Relaxed crystal structures

UPtSn (F-43m), relaxed in r2SCAN:
{"group": "F-43m", "cell": {"a": 6.665}, "sites": [["U", "4a", 0, 0, 0], ["Pt", "4c", 0.25, 0.25, 0.25], ["Sn", "4b", 0.5, 0.5, 0.5]]}

ZrPtSn (F-43m), relaxed in PBE:
{"group": "F-43m", "cell": {"a": 6.411}, "sites": [["Zr", "4a", 0, 0, 0], ["Pt", "4c", 0.25, 0.25, 0.25], ["Sn", "4b", 0.5, 0.5, 0.5]]}
